Relaxed structures from a DFT study of one added water molecule (whole or as two hydroxyls) in amorphous InGaZnO4 (cooled at 3 K/ps)

They can include metastable forms and reference structures, such as a clean host or a free molecule. Learned potentials proposed many of the starting structures, and made any amorphous part.

A periodic cell (24 Ga, 24 In, 96 O and 24 Zn atoms), relaxed in r2SCAN:
168
Lattice="12.8984 0 0 0 12.8984 0 0 0 12.8984" pbc="T T T"
O 11.312 1.343 0.328
O 1.551 2.941 0.257
O 7.856 4.172 0.253
Zn 8.03 6.131 0.325
O 12.611 7.094 0.341
Zn 4.941 6.016 0.371
O 4.422 10.217 0.432
O 4.727 2.007 0.456
O 11.642 4.06 0.541
O 9.402 11.504 0.567
O 6.224 12.11 0.554
Ga 10.858 7.653 0.774
O 7.969 1.116 1.014
O 9.703 6.343 1.141
O 7.156 9.498 1.305
Ga 0.872 12.276 1.337
In 12.763 2.462 1.482
O 6.499 6.463 1.55
In 3.227 3.056 1.645
O 12.062 11.624 1.587
Zn 10.56 12.897 1.588
O 2.688 7.885 1.682
In 8.588 2.894 1.762
O 4.176 4.956 1.819
O 1.083 5.23 1.812
In 5.934 1.03 1.891
Ga 5.7 10.542 1.885
Zn 8.895 9.938 2.015
Zn 10.885 5.038 2.106
O 10.6 8.925 2.095
O 2.295 11.457 2.126
In 0.628 7.276 2.287
O 0.847 0.893 2.406
Zn 6.08 4.761 2.489
Zn 2.458 9.63 2.517
O 6.702 2.996 2.754
Zn 3.388 6.431 2.936
O 4.09 1.55 2.966
O 5.264 12.029 2.964
O 10.161 1.296 3.068
O 11.681 6.568 3.058
Zn 3.354 12.645 3.147
O 12.245 3.536 3.22
O 9.581 3.985 3.159
O 0.529 9.22 3.158
In 11.66 10.398 3.215
In 6.71 7.637 3.261
O 2.146 3.321 3.491
O 5.711 9.468 3.487
O 9.599 11.184 3.523
Ga 0.866 4.621 3.621
O 8.622 8.35 3.732
O 7.111 0.764 3.878
Ga 10.383 7.583 3.87
O 1.699 6.357 4.005
Zn 8.924 0.081 4.082
Zn 0.687 0.364 4.241
Ga 11.028 2.536 4.19
O 7.035 5.661 4.223
O 4.783 6.927 4.158
O 2.97 9.35 4.363
Ga 6.375 2.448 4.585
O 4.962 3.759 4.721
Ga 5.989 12.377 4.741
O 12.702 11.501 4.799
In 3.378 2.311 4.855
O 11.001 9.037 4.95
O 2.507 0.223 4.968
In 8.733 4.744 4.99
Ga 4.641 9.567 4.987
Ga 5.375 5.516 5.162
In 1.146 9.766 5.17
In 8.961 9.927 5.208
O 12.331 1.484 5.262
O 10.078 6.345 5.3
O 7.463 11.439 5.473
O 5.277 1.163 5.631
O 0.278 4.859 5.605
O 4.658 11.362 5.565
O 10.403 3.458 5.685
O 7.552 3.145 5.808
Ga 1.311 6.475 5.822
O 9.525 0.481 5.965
O 0.407 8.068 6.196
In 11.457 12.554 6.216
Zn 0.515 2.859 6.327
Zn 11.356 5.141 6.266
Ga 3.186 12.107 6.402
O 2.414 2.898 6.561
O 8.032 8.658 6.583
O 5.15 8.831 6.568
Zn 9.198 2.245 6.663
O 2.872 6.138 6.67
Ga 11.631 9.034 6.802
O 2.04 10.727 6.823
Zn 9.039 7.11 6.915
O 10.388 10.718 6.864
O 5.432 5.57 6.978
O 8.527 5.327 7.29
In 8.15 12.201 7.289
Ga 5.229 1.246 7.55
In 6.805 4.111 7.75
In 4.25 7.345 7.736
Ga 6.643 9.119 7.669
In 3.378 4.322 7.75
O 10.665 7.821 7.755
O 3.781 0.144 7.864
O 5.036 3.01 8.028
O 6.863 0.722 8.139
O 12.593 2.652 8.072
O 12.259 12.604 8.091
O 11.452 5.149 8.29
O 12.571 9.798 8.26
O 8.619 2.848 8.35
Ga 1.545 9.894 8.444
O 7.111 10.714 8.431
O 2.542 8.321 8.676
O 1.576 4.846 8.801
O 5.994 7.902 8.885
O 9.367 12.572 8.91
Ga 12.695 1.14 9.11
Ga 12.846 4.135 9.102
Ga 11.396 6.866 9.12
In 10.973 11.157 9.056
In 9.329 4.665 9.234
O 4.031 5.828 9.416
Zn 2.951 12.745 9.606
In 8.23 1.335 9.789
O 7.23 4.867 9.807
In 1.956 6.657 9.773
O 2.111 11.016 9.755
O 1.408 1.001 9.948
O 9.941 6.446 10.148
O 12.871 7.286 10.066
Ga 7.711 10.934 10.16
O 9.308 9.996 10.329
In 5.985 6.532 10.418
O 11.456 1.367 10.461
O 3.47 2.706 10.886
O 9.116 3.195 10.893
O 12.553 4.126 10.907
Zn 9.214 8.071 10.882
O 6.546 2.16 10.954
O 11.861 11.258 11.024
Zn 3.664 4.578 11.055
O 7.896 12.56 11.086
O 4.354 12.815 11.129
O 6.319 10.279 11.222
Zn 1.039 11.109 11.309
Ga 4.856 1.706 11.54
Ga 7.157 3.823 11.467
Zn 1.816 1.858 11.572
O 2.285 5.9 11.725
O 7.595 7.349 11.698
Zn 12.702 8.339 11.678
Zn 12.068 0.149 11.826
In 10.968 2.967 11.751
O 5.506 4.891 11.777
Ga 5.144 11.441 12.046
O 4.854 7.604 12.095
O 10.745 8.633 12.102
O 1.367 9.361 12.105
Zn 10.356 10.54 12.061
Zn 6.501 8.773 12.495
O 1.043 12.724 12.464
In 3.144 8.571 12.65
In 0.564 5.078 12.671
Ga 7.962 12.51 12.893

A periodic cell (24 Ga, 2 H, 24 In, 97 O and 24 Zn atoms), relaxed in r2SCAN:
171
Lattice="12.8984 0 0 0 12.8984 0 0 0 12.8984" pbc="T T T"
O 1.579 2.955 0.187
O 7.898 4.155 0.184
O 12.638 7.094 0.245
O 11.315 1.383 0.251
Zn 4.963 6.018 0.3
Zn 8.085 6.108 0.253
O 4.764 2.044 0.39
O 11.677 4.093 0.462
O 4.46 10.205 0.55
O 9.403 11.495 0.491
O 6.197 12.109 0.474
Ga 10.895 7.667 0.699
O 7.999 1.077 0.973
O 9.741 6.363 1.087
O 7.205 9.458 1.322
Ga 0.875 12.311 1.268
In 12.779 2.495 1.408
Zn 10.543 0.021 1.49
O 6.552 6.471 1.464
O 2.727 7.906 1.53
O 12.062 11.657 1.486
In 3.257 3.086 1.575
In 8.617 2.87 1.7
O 1.132 5.254 1.727
In 5.953 1.028 1.815
O 4.217 4.975 1.756
Zn 8.948 9.975 1.942
Ga 5.763 10.568 1.865
Zn 10.924 5.059 2.043
O 10.637 8.938 2.023
O 2.284 11.501 2.077
In 0.688 7.314 2.17
O 0.846 0.928 2.331
Zn 6.133 4.781 2.408
Zn 2.566 9.66 2.352
O 6.726 3.005 2.682
Zn 3.435 6.49 2.827
O 4.111 1.572 2.891
O 5.295 12.061 2.931
O 10.184 1.323 2.985
O 11.745 6.595 2.974
O 0.584 9.262 3.029
O 12.274 3.577 3.145
O 9.611 3.995 3.08
In 11.697 10.424 3.122
Zn 3.382 12.665 3.072
In 6.766 7.683 3.152
O 2.169 3.35 3.418
Ga 0.902 4.666 3.536
O 5.84 9.532 3.503
O 9.635 11.206 3.46
O 8.676 8.351 3.703
O 7.146 0.79 3.835
Ga 10.437 7.601 3.784
O 1.746 6.406 3.912
Zn 8.955 0.103 4.009
Ga 11.05 2.57 4.105
O 7.072 5.689 4.133
O 4.826 6.976 4.062
Zn 0.719 0.398 4.166
O 3.054 9.428 4.226
Ga 6.404 2.476 4.513
O 4.994 3.795 4.664
O 12.736 11.532 4.706
Ga 6.02 12.405 4.689
In 3.409 2.342 4.774
O 2.535 0.249 4.901
In 8.765 4.771 4.905
O 11.061 9.059 4.853
Ga 4.7 9.605 4.937
In 1.213 9.816 5.007
Ga 5.414 5.563 5.068
In 8.989 9.94 5.141
O 12.353 1.513 5.18
O 10.123 6.36 5.212
O 7.491 11.451 5.418
O 0.32 4.908 5.521
O 4.704 11.395 5.548
O 5.295 1.197 5.564
O 10.435 3.485 5.609
O 7.582 3.177 5.735
Ga 1.354 6.525 5.726
O 9.552 0.503 5.892
O 0.507 8.153 6.126
In 11.483 12.576 6.128
Zn 0.541 2.887 6.235
Zn 11.394 5.165 6.184
Ga 3.213 12.144 6.336
O 2.438 2.916 6.481
O 5.183 8.863 6.527
Zn 9.228 2.27 6.582
O 2.906 6.174 6.59
O 8.076 8.705 6.578
Ga 11.673 9.065 6.689
O 2.062 10.749 6.72
Zn 9.082 7.138 6.821
O 10.438 10.727 6.769
O 5.49 5.634 6.889
O 8.559 5.361 7.209
In 8.147 12.235 7.219
Ga 5.253 1.29 7.476
O 10.744 7.81 7.622
Ga 6.668 9.162 7.641
In 6.836 4.146 7.664
In 3.398 4.35 7.654
In 4.293 7.358 7.664
O 3.801 0.181 7.808
O 5.059 3.055 7.944
O 12.64 2.663 7.99
O 12.29 12.61 8.009
O 6.883 0.768 8.069
O 11.488 5.156 8.207
O 12.577 9.806 8.192
O 8.653 2.879 8.27
Ga 1.518 9.833 8.253
O 7.115 10.761 8.414
O 2.579 8.355 8.618
O 1.603 4.864 8.707
O 9.393 12.593 8.809
O 5.935 8.031 8.915
Ga 12.7 1.155 9.028
Ga 12.877 4.147 9.022
Ga 11.448 6.884 9.017
In 10.981 11.169 8.963
In 9.357 4.702 9.15
O 4.066 5.843 9.329
Zn 3.029 0 9.576
O 2.103 11.029 9.62
In 8.275 1.373 9.715
O 7.253 4.895 9.724
In 2 6.656 9.703
O 1.398 0.975 9.899
O 9.991 6.484 10.044
O 0.022 7.311 9.966
H 2.905 10.523 10.048
Ga 7.827 10.982 10.107
O 9.417 10.014 10.198
H 4.64 9.532 10.275
O 11.46 1.409 10.371
In 6.022 6.548 10.371
O 3.501 2.66 10.796
O 9.142 3.244 10.809
O 12.585 4.142 10.825
Zn 9.268 8.097 10.803
O 4 10.013 10.824
O 6.581 2.168 10.882
O 11.878 11.318 10.937
Zn 3.708 4.539 10.96
O 8.039 12.613 11.016
O 4.402 12.81 11.068
O 6.608 10.315 11.331
Zn 0.968 11.123 11.271
Ga 7.182 3.833 11.393
Ga 4.904 1.683 11.488
Zn 1.839 1.852 11.521
O 2.33 5.853 11.624
O 7.679 7.328 11.622
Zn 12.737 8.339 11.596
In 10.985 3.012 11.675
O 5.533 4.878 11.701
Zn 12.067 0.205 11.751
Ga 5.097 11.284 11.931
O 10.782 8.659 12.033
O 1.371 9.396 12.011
Zn 10.395 10.565 11.99
O 4.95 7.593 12.052
O 1.055 12.757 12.389
In 3.246 8.684 12.491
Zn 6.617 8.727 12.499
In 0.608 5.086 12.591
Ga 7.928 12.479 12.816

A periodic cell (24 Ga, 2 H, 24 In, 97 O and 24 Zn atoms), relaxed in HSE06:
171
Lattice="12.8984 0 0 0 12.8984 0 0 0 12.8984" pbc="T T T"
O 7.877 4.19 0.13
O 1.586 2.94 0.208
O 11.329 1.385 0.257
Zn 4.979 6.035 0.294
Zn 8.069 6.142 0.254
O 12.638 7.092 0.257
O 4.772 2.042 0.396
O 11.691 4.076 0.452
O 4.49 10.231 0.528
O 9.416 11.516 0.495
O 6.215 12.132 0.483
Ga 10.899 7.666 0.715
O 8.01 1.098 1.006
O 9.745 6.354 1.054
O 7.211 9.48 1.316
Ga 0.872 12.304 1.283
In 12.784 2.488 1.408
Zn 10.575 0.029 1.514
O 6.546 6.47 1.483
O 2.71 7.922 1.524
O 12.072 11.635 1.517
In 8.541 2.936 1.645
In 3.265 3.08 1.57
O 4.195 4.977 1.731
O 1.109 5.257 1.73
In 5.954 1.028 1.82
Zn 8.952 9.998 1.944
Ga 5.771 10.575 1.859
Zn 10.918 5.048 2.023
O 10.624 8.936 2.033
O 2.289 11.496 2.076
In 0.676 7.307 2.177
O 0.825 0.917 2.343
Zn 2.533 9.653 2.386
Zn 6.071 4.798 2.453
O 6.697 3.015 2.672
Zn 3.417 6.49 2.815
O 4.111 1.57 2.883
O 11.72 6.602 2.95
O 5.31 12.063 2.933
O 9.588 3.972 3.024
O 10.258 1.246 3.062
O 12.278 3.554 3.149
O 0.572 9.244 3.056
In 11.689 10.406 3.14
Zn 3.391 12.657 3.075
In 6.762 7.681 3.158
O 2.182 3.354 3.407
Ga 0.901 4.653 3.531
O 5.816 9.516 3.487
O 9.634 11.183 3.487
O 8.661 8.339 3.722
O 7.152 0.801 3.841
Ga 10.422 7.596 3.787
O 1.732 6.396 3.907
Zn 8.963 0.096 4.042
O 4.831 6.946 4.036
Ga 11.101 2.514 4.125
O 7.077 5.69 4.145
Zn 0.721 0.376 4.177
O 3.048 9.443 4.252
Ga 6.406 2.48 4.507
O 4.999 3.802 4.647
O 12.731 11.511 4.724
Ga 6.029 12.414 4.686
In 3.418 2.349 4.756
O 2.547 0.251 4.9
In 8.774 4.745 4.852
O 11.05 9.041 4.861
Ga 4.703 9.616 4.937
In 1.211 9.811 5.026
Ga 5.42 5.565 5.075
O 12.383 1.492 5.222
O 10.108 6.328 5.192
In 8.989 9.927 5.152
O 7.501 11.458 5.41
O 0.316 4.907 5.52
O 4.715 11.402 5.547
O 5.299 1.207 5.559
O 10.428 3.465 5.574
O 7.583 3.192 5.72
Ga 1.352 6.519 5.72
O 9.552 0.487 5.947
O 0.51 8.15 6.119
In 11.479 12.555 6.136
Zn 11.382 5.141 6.185
Zn 0.572 2.884 6.259
Ga 3.223 12.147 6.332
O 2.472 2.936 6.462
O 5.186 8.857 6.518
Zn 9.216 2.281 6.577
O 2.906 6.183 6.585
O 8.083 8.703 6.593
Ga 11.674 9.058 6.692
O 2.065 10.759 6.724
Zn 9.085 7.122 6.806
O 10.451 10.71 6.773
O 5.487 5.642 6.887
O 8.57 5.346 7.219
In 8.115 12.231 7.221
Ga 5.249 1.309 7.467
In 3.404 4.369 7.644
O 10.767 7.774 7.596
Ga 6.665 9.158 7.644
In 6.841 4.167 7.653
In 4.281 7.367 7.66
O 3.805 0.195 7.796
O 5.069 3.076 7.924
O 12.681 2.655 8.011
O 12.227 12.622 8.028
O 6.87 0.767 8.066
O 11.483 5.129 8.217
O 12.585 9.811 8.182
O 8.635 2.872 8.274
Ga 1.524 9.834 8.253
O 7.107 10.754 8.411
O 2.567 8.345 8.611
O 1.603 4.868 8.691
O 5.92 8.023 8.903
O 9.301 12.49 8.869
Ga 12.708 1.147 9.042
Ga 12.886 4.145 9.032
Ga 11.444 6.861 9.008
In 10.976 11.151 8.968
In 9.346 4.698 9.154
O 4.052 5.853 9.314
O 2.117 11.019 9.62
Zn 3.044 12.893 9.57
In 8.244 1.387 9.715
O 7.245 4.915 9.715
In 1.988 6.652 9.693
O 1.401 0.946 9.912
O 9.977 6.487 10.019
O 0.013 7.299 9.954
H 2.913 10.523 10.045
Ga 7.885 11.055 10.075
O 9.43 10.016 10.208
H 4.659 9.547 10.277
O 11.477 1.409 10.382
In 6.007 6.57 10.37
O 3.499 2.66 10.81
O 9.163 3.251 10.795
O 12.592 4.135 10.831
Zn 9.274 8.094 10.81
O 4.027 10.034 10.82
O 6.566 2.198 10.868
Zn 3.692 4.545 10.942
O 11.879 11.317 10.932
O 8.038 12.67 11.046
O 4.415 12.826 11.069
O 6.65 10.372 11.309
Zn 0.967 11.114 11.271
Ga 7.154 3.864 11.359
Ga 4.904 1.693 11.495
Zn 1.851 1.837 11.532
O 2.296 5.83 11.597
O 7.66 7.35 11.613
Zn 12.743 8.313 11.598
In 10.996 3.005 11.668
O 5.513 4.907 11.677
Zn 12.071 0.199 11.758
Ga 5.133 11.308 11.914
O 10.786 8.653 12.048
O 1.388 9.378 11.982
Zn 10.402 10.558 11.994
O 4.94 7.618 12.052
O 1.051 12.738 12.406
In 3.263 8.731 12.504
Zn 6.621 8.779 12.468
In 0.605 5.08 12.597
Ga 7.945 12.505 12.837

A periodic cell (24 Ga, 24 In, 96 O and 24 Zn atoms), relaxed in HSE06:
168
Lattice="12.8984 0 0 0 12.8984 0 0 0 12.8984" pbc="T T T"
Ga 7.994 12.544 0.028
O 7.823 4.221 0.186
O 11.325 1.342 0.337
O 1.556 2.921 0.281
Zn 8.011 6.176 0.321
Zn 4.948 6.039 0.359
O 12.608 7.086 0.354
O 4.469 10.247 0.401
O 4.74 2.006 0.463
O 11.655 4.041 0.533
O 9.422 11.521 0.577
O 6.253 12.139 0.569
Ga 10.859 7.645 0.79
O 7.995 1.139 1.066
O 9.701 6.331 1.113
O 7.163 9.515 1.3
Ga 0.872 12.265 1.35
In 12.767 2.45 1.485
Zn 10.599 0 1.618
In 3.234 3.05 1.639
O 6.487 6.464 1.563
O 12.078 11.593 1.614
In 8.494 2.984 1.692
O 2.67 7.901 1.674
O 4.147 4.96 1.787
O 1.059 5.232 1.815
In 5.938 1.032 1.899
Ga 5.714 10.551 1.878
Zn 8.898 9.954 2.023
Zn 10.88 5.022 2.09
O 10.588 8.914 2.11
O 2.307 11.449 2.118
In 0.613 7.268 2.293
O 0.827 0.876 2.419
Zn 6.007 4.784 2.536
Zn 2.428 9.625 2.55
O 6.663 3.012 2.741
Zn 3.366 6.431 2.92
O 4.09 1.548 2.958
O 11.656 6.568 3.036
O 5.28 12.032 2.965
O 9.554 3.954 3.096
Zn 3.362 12.638 3.146
O 10.267 1.187 3.173
O 12.251 3.508 3.227
O 0.518 9.2 3.185
In 11.651 10.377 3.233
In 6.703 7.637 3.261
O 2.16 3.325 3.479
O 5.691 9.456 3.471
Ga 0.865 4.607 3.616
O 9.597 11.153 3.552
O 8.605 8.335 3.753
O 7.117 0.78 3.884
Ga 10.368 7.575 3.87
O 1.683 6.347 3.999
Zn 8.93 0.068 4.119
O 4.788 6.896 4.125
Ga 11.092 2.468 4.221
O 7.04 5.662 4.231
Zn 0.69 0.338 4.256
O 2.969 9.37 4.386
Ga 6.376 2.456 4.578
O 4.966 3.769 4.707
Ga 5.996 12.391 4.736
In 3.386 2.317 4.836
O 12.697 11.477 4.818
In 8.744 4.716 4.928
O 2.522 0.224 4.965
O 10.99 9.014 4.956
Ga 4.648 9.582 4.985
Ga 5.382 5.522 5.168
In 1.147 9.761 5.189
In 8.96 9.91 5.223
O 12.37 1.459 5.316
O 10.064 6.31 5.277
O 7.475 11.45 5.457
O 5.281 1.175 5.627
O 10.398 3.437 5.648
O 0.275 4.856 5.606
O 4.673 11.371 5.566
O 7.554 3.162 5.792
Ga 1.307 6.468 5.816
O 9.522 0.464 6.03
O 0.414 8.067 6.19
In 11.452 12.526 6.224
Zn 11.343 5.114 6.269
Zn 0.551 2.856 6.358
Ga 3.197 12.111 6.399
O 2.451 2.918 6.544
O 8.037 8.657 6.606
O 5.155 8.825 6.555
Zn 9.188 2.26 6.657
O 2.875 6.148 6.657
Ga 11.632 9.025 6.802
O 2.043 10.739 6.824
Zn 9.041 7.092 6.896
O 10.401 10.697 6.865
O 5.433 5.584 6.974
O 8.542 5.309 7.299
In 8.107 12.204 7.285
Ga 5.223 1.27 7.543
In 6.811 4.134 7.735
In 3.384 4.346 7.737
In 4.233 7.36 7.729
O 10.689 7.781 7.727
Ga 6.636 9.12 7.677
O 3.784 0.159 7.854
O 5.045 3.035 8.007
O 6.848 0.73 8.14
O 12.631 2.643 8.097
O 12.174 12.617 8.118
O 12.577 9.802 8.249
O 11.446 5.12 8.302
O 8.604 2.841 8.356
Ga 1.549 9.895 8.441
O 7.098 10.713 8.425
O 2.529 8.313 8.669
O 1.571 4.857 8.776
O 5.959 7.909 8.88
O 9.244 12.437 8.987
Ga 12.695 1.13 9.127
Ga 12.854 4.133 9.114
Ga 11.392 6.844 9.112
In 10.963 11.126 9.063
In 9.317 4.664 9.24
O 4.014 5.837 9.396
Zn 2.965 12.734 9.602
O 2.115 11.011 9.749
In 8.198 1.356 9.795
O 7.217 4.892 9.79
In 1.943 6.654 9.765
O 1.402 0.969 9.961
O 9.928 6.451 10.125
O 12.862 7.277 10.054
Ga 7.814 11.037 10.111
O 9.343 9.996 10.329
In 5.963 6.558 10.412
O 11.459 1.365 10.472
O 6.525 2.195 10.938
O 3.462 2.698 10.901
O 9.134 3.205 10.882
O 12.559 4.114 10.914
Zn 9.219 8.072 10.888
Zn 3.642 4.575 11.031
O 11.863 11.259 11.02
O 7.909 12.636 11.131
O 4.377 12.826 11.13
O 6.413 10.352 11.204
Zn 1.037 11.101 11.304
Ga 7.113 3.862 11.424
Ga 4.855 1.712 11.547
Zn 1.823 1.834 11.586
In 10.976 2.96 11.747
O 5.476 4.925 11.745
O 2.248 5.862 11.693
O 7.576 7.371 11.681
Zn 12.709 8.309 11.685
Zn 12.07 0.143 11.834
Ga 5.217 11.474 12.027
O 4.839 7.638 12.091
O 10.748 8.624 12.122
O 1.384 9.342 12.076
Zn 10.373 10.532 12.072
Zn 6.51 8.828 12.454
O 1.039 12.708 12.479
In 0.561 5.066 12.679
In 3.165 8.636 12.674

A periodic cell (24 Ga, 2 H, 24 In, 97 O and 24 Zn atoms), relaxed in r2SCAN:
171
Lattice="12.8984 0 0 0 12.8984 0 0 0 12.8984" pbc="T T T"
Ga 7.974 12.522 0.04
O 7.812 4.201 0.237
O 11.299 1.342 0.343
O 1.528 2.935 0.275
Zn 8 6.161 0.325
O 12.597 7.081 0.348
Zn 4.923 6.033 0.357
O 4.443 10.235 0.388
O 4.707 1.993 0.458
O 11.629 4.056 0.552
O 9.409 11.505 0.588
O 6.223 12.13 0.568
Ga 10.843 7.633 0.784
O 7.977 1.121 1.068
O 9.678 6.328 1.144
O 7.149 9.517 1.275
Ga 0.867 12.271 1.348
In 12.746 2.453 1.501
In 3.208 3.043 1.65
O 6.471 6.461 1.551
O 12.06 11.606 1.573
Zn 10.566 12.895 1.617
In 8.535 2.943 1.738
O 2.672 7.891 1.677
O 4.146 4.946 1.785
O 1.075 5.231 1.824
In 5.917 1.033 1.903
Ga 5.691 10.549 1.868
Zn 8.874 9.928 2.022
Zn 10.87 5.027 2.116
O 10.579 8.912 2.1
O 2.301 11.447 2.112
In 0.608 7.276 2.291
O 0.831 0.882 2.425
Zn 6.026 4.772 2.503
Zn 2.448 9.623 2.533
O 6.667 3.008 2.754
Zn 3.345 6.402 2.905
O 4.071 1.541 2.971
O 5.252 12.024 2.974
O 10.206 1.243 3.129
O 11.658 6.565 3.052
O 12.232 3.534 3.236
O 9.562 3.963 3.152
O 0.517 9.22 3.159
In 11.641 10.391 3.207
Zn 3.34 12.631 3.162
In 6.678 7.629 3.265
O 5.668 9.456 3.445
O 2.132 3.317 3.499
O 9.586 11.178 3.526
Ga 0.854 4.619 3.634
O 8.592 8.348 3.734
O 7.097 0.773 3.888
Ga 10.357 7.578 3.865
O 1.674 6.363 4.01
Zn 8.907 0.077 4.096
O 4.751 6.885 4.107
Ga 11.043 2.511 4.215
O 7.017 5.662 4.239
Zn 0.697 0.361 4.266
O 2.957 9.374 4.384
Ga 6.358 2.454 4.588
O 4.943 3.756 4.722
Ga 5.969 12.382 4.744
O 12.68 11.504 4.786
In 3.362 2.296 4.864
O 10.988 9.026 4.94
O 2.518 0.194 4.986
In 8.719 4.734 4.977
Ga 4.643 9.566 4.977
Ga 5.346 5.521 5.165
In 1.123 9.783 5.168
In 8.959 9.924 5.208
O 12.343 1.478 5.296
O 10.06 6.333 5.292
O 7.455 11.44 5.449
O 5.269 1.164 5.64
O 0.26 4.87 5.619
O 4.672 11.343 5.606
O 10.392 3.453 5.685
O 7.538 3.145 5.814
Ga 1.286 6.492 5.827
O 9.504 0.473 6.006
O 0.391 8.091 6.201
In 11.447 12.54 6.213
Zn 11.337 5.138 6.279
Zn 0.516 2.868 6.352
O 5.269 8.671 6.422
Ga 3.195 12.073 6.452
O 2.411 2.943 6.554
O 8.09 8.682 6.628
Zn 9.184 2.255 6.665
O 2.845 6.19 6.684
Ga 11.611 9.028 6.798
O 1.958 10.762 6.833
Zn 9.033 7.095 6.915
O 10.396 10.708 6.857
O 5.381 5.558 6.98
O 8.523 5.313 7.294
In 8.102 12.212 7.271
Ga 5.197 1.277 7.557
Ga 6.636 9.097 7.647
In 6.787 4.129 7.747
In 3.384 4.366 7.735
In 4.224 7.409 7.736
O 10.674 7.787 7.741
O 3.686 0.264 7.846
O 5.027 3.032 8.049
O 12.574 2.648 8.085
O 12.17 12.608 8.12
O 6.809 0.699 8.17
O 11.434 5.132 8.307
O 12.533 9.78 8.289
O 8.603 2.829 8.361
Ga 1.493 9.901 8.443
O 7.102 10.703 8.42
O 4.441 10.447 8.511
O 2.5 8.336 8.693
O 1.563 4.846 8.797
O 6.006 7.864 8.85
H 5.26 10.893 8.78
O 9.226 12.427 8.993
Ga 12.633 1.142 9.128
Ga 12.839 4.13 9.115
Ga 11.384 6.856 9.128
In 10.95 11.116 9.072
In 9.315 4.66 9.243
H 3.872 10.38 9.293
O 4.007 5.853 9.416
Zn 2.898 12.787 9.588
In 8.192 1.351 9.812
O 7.214 4.875 9.801
In 1.939 6.654 9.777
O 2.092 11.018 9.768
O 1.34 0.99 9.974
O 12.854 7.27 10.083
Ga 7.826 11.036 10.113
O 9.925 6.446 10.153
O 9.344 9.986 10.337
In 5.961 6.54 10.411
O 11.379 1.352 10.468
O 6.508 2.182 10.95
O 3.428 2.695 10.893
O 9.091 3.206 10.906
O 12.547 4.096 10.919
Zn 9.205 8.071 10.889
Zn 3.635 4.57 11.043
O 11.857 11.261 11.04
O 7.896 12.623 11.143
O 4.35 12.815 11.098
O 6.384 10.348 11.175
Zn 1.019 11.116 11.33
Ga 4.827 1.707 11.538
Ga 7.118 3.843 11.456
Zn 1.781 1.846 11.594
O 2.265 5.885 11.726
O 7.576 7.362 11.69
Zn 12.694 8.329 11.691
Zn 12.045 0.152 11.837
In 10.944 2.965 11.765
O 5.471 4.902 11.762
Ga 5.189 11.471 12.023
O 4.845 7.629 12.079
O 10.737 8.622 12.118
O 1.356 9.362 12.105
Zn 10.374 10.531 12.098
Zn 6.502 8.825 12.441
O 1.03 12.738 12.477
In 0.555 5.066 12.682
In 3.142 8.599 12.658
